Relaxed surfaces of La2NaRh3PdGe3 (P-4m2)

Miller indices refer to the conventional cell with roughly a = 4.2 Å, c = 10.8 Å. A slab's termination, or an adsorbate's site, needn't be the most stable one. Unless it was free, the lattice is the bulk crystal's, which may come from another functional.

A (112) slab (12 Ge, 8 La, 4 Na, 4 Pd and 12 Rh atoms), relaxed in r2SCAN with the first 20 atoms held:
40
Lattice="5.8963 0 0 0 12.4937 0 0 0 24.7263" pbc="T T F"
Ge 4.422 3.992 10.419
Rh 4.422 10.479 10.547
La 1.474 11.402 11.041
Pd 0 2.073 11.064
Rh 2.948 2.073 11.064
La 1.474 5.238 11.086
Ge 0 8.32 11.064
Na 2.948 8.32 11.064
Rh 4.422 6.161 11.58
Ge 4.422 0.153 11.708
Ge 1.474 2.601 13.018
Rh 1.474 9.087 13.146
La 4.422 10.01 13.641
Rh 0 0.681 13.663
Pd 2.948 0.681 13.663
La 4.422 3.846 13.685
Na 0 6.928 13.663
Ge 2.948 6.928 13.663
Rh 1.474 4.769 14.179
Ge 1.474 11.256 14.307
Na 0.095 9.887 7.345
Ge 1.423 5.641 7.912
Rh 1.955 11.965 8.329
Pd 2.908 3.758 8.55
Ge 2.94 9.731 8.513
La 4.374 0.604 8.566
Rh 0.099 3.759 8.639
La 4.422 6.727 8.649
Ge 1.468 1.776 9.039
Rh 1.32 7.833 8.966
Ge 4.416 0.979 15.687
Rh 4.268 7.415 15.76
La 1.474 8.521 16.077
Rh 3.047 11.489 16.087
La 1.426 2.151 16.161
Ge 5.888 5.517 16.213
Pd 5.856 11.49 16.176
Rh 4.903 3.283 16.397
Ge 4.372 9.607 16.815
Na 3.043 5.361 17.381
